Relaxed structures from a DFT study of these cases:
- perovskite SrTiO3 with 3 Sn for Ti in 8 formula units; one quasi-random cell, stress-free
- perovskite SrSnO3; stress-free

They can include metastable forms, forms that only their symmetry keeps from distorting, and reference structures, such as a clean host or a free molecule. Many lattices were held, and may come from another functional. Learned potentials proposed many of the starting structures, and made any amorphous part.

A crystal, started in the perovskite structure (24 O, 3 Sn, 8 Sr and 5 Ti atoms), relaxed in PBEsol with the lattice free:
40
Lattice="7.8775 0.0075 0.0152 0.0075 7.8807 -0.013 0.0152 -0.013 7.9368" pbc="T T T"
O 5.442 0.016 1.744
O 3.892 2.424 1.773
O 1.56 4.014 1.908
O 0.01 6.275 1.857
Sn 1.921 1.99 1.967
Sn 5.86 1.99 1.975
O 3.833 5.571 2.025
Ti 1.915 5.933 2.029
Sn 5.856 5.929 1.962
O 2.289 7.839 1.985
O 7.835 1.548 2.165
O 6.284 3.96 2.184
O 1.86 5.882 3.933
O 5.678 1.777 4.025
O 2.144 2.032 4.01
Sr 3.878 3.968 4.008
O 5.936 6.109 4.01
Sr 3.861 7.861 4.02
Sr 7.884 4.011 4.071
Sr 7.835 7.866 4.084
O 7.87 2.035 5.76
O 5.809 3.931 5.761
Ti 1.866 2.02 5.926
Ti 5.8 2.046 5.945
O 3.906 5.977 5.858
Ti 5.83 5.985 5.941
O 1.883 7.872 5.863
O 2.005 3.945 5.959
O 7.858 5.845 5.985
Ti 1.893 5.957 5.986
O 3.92 1.912 6.12
O 5.953 7.86 6.106
Sr 3.806 0.007 7.832
O 1.759 1.91 7.85
Sr 3.842 4.016 7.814
O 5.815 5.698 7.849
Sr 7.814 0.05 7.894
O 6.105 2.144 7.857
Sr 7.843 4.026 7.876
O 2.006 5.954 7.863

A crystal, started in the perovskite structure (24 O, 3 Sn, 8 Sr and 5 Ti atoms), relaxed in r2SCAN+rVV10 with the lattice free:
40
Lattice="7.8761 0.0048 0.0119 0.0048 7.8776 -0.0109 0.0118 -0.0108 7.9488" pbc="T T T"
O 5.448 0.016 1.807
O 3.887 2.404 1.822
O 1.567 4.009 1.918
O 7.878 6.274 1.9
Sn 1.918 1.989 1.968
Sn 5.856 1.988 1.976
O 3.833 5.579 2.006
Ti 1.913 5.93 2.03
Sn 5.853 5.927 1.966
O 2.271 7.842 1.981
O 7.829 1.571 2.123
O 6.265 3.959 2.133
O 1.874 5.888 3.938
O 5.715 1.825 4.025
O 2.086 2.024 4.011
Sr 3.874 3.97 4.015
O 5.911 6.063 4.011
Sr 3.865 7.868 4.025
Sr 7.868 3.994 4.06
Sr 7.836 7.867 4.07
O 7.859 2.041 5.81
O 5.8 3.935 5.81
O 1.866 -0.005 5.895
Ti 1.873 2.01 5.937
O 3.899 5.98 5.884
Ti 5.835 5.972 5.947
Ti 5.807 2.033 5.951
O 2.002 3.947 5.961
O 7.849 5.843 5.977
Ti 1.897 5.946 5.994
O 3.91 1.907 6.086
O 5.947 7.863 6.076
Sr 3.848 4 7.836
Sr 3.826 0.003 7.853
Sr 7.823 0.034 7.896
O 1.793 1.928 7.866
O 6.041 2.109 7.873
Sr 7.834 4.005 7.879
O 5.823 5.752 7.866
O 1.979 5.949 7.876

A crystal, started in the perovskite structure (24 O, 3 Sn, 8 Sr and 5 Ti atoms), relaxed in LDA with the lattice free:
40
Lattice="7.7931 0.0115 0.0181 0.0115 7.797 -0.0159 0.0181 -0.0159 7.869" pbc="T T T"
O 5.36 0.021 1.743
O 3.848 2.423 1.767
Sn 1.9 1.969 1.949
O 1.528 3.974 1.901
Sn 5.799 5.871 1.947
O 7.805 6.24 1.869
Sn 5.797 1.973 1.959
O 3.795 5.5 2.011
Ti 1.901 5.868 1.979
O 2.283 7.758 1.966
O 7.749 1.52 2.146
O 6.235 3.923 2.165
O 1.844 5.827 3.913
O 5.606 1.776 3.992
O 2.107 2.014 3.976
Sr 0.023 3.947 4.021
Sr 3.85 3.916 3.974
O 5.867 6.055 3.977
Sr 3.831 7.768 3.981
Sr 7.771 7.776 4.048
O 7.77 2.029 5.717
O 5.737 3.909 5.718
O 1.842 0.002 5.838
O 3.859 5.929 5.815
Ti 1.88 1.971 5.879
Ti 5.774 1.991 5.894
O 1.986 3.912 5.91
O 7.767 5.788 5.938
Ti 1.901 5.869 5.907
Ti 5.797 5.889 5.887
O 5.883 0.001 6.066
O 3.862 1.893 6.066
Sr 3.823 3.963 7.733
Sr 3.778 -0.011 7.755
Sr 7.745 0.037 7.819
O 1.731 1.901 7.786
O 6.026 2.134 7.793
Sr 7.774 3.975 7.799
O 5.755 5.655 7.785
O 1.983 5.889 7.809
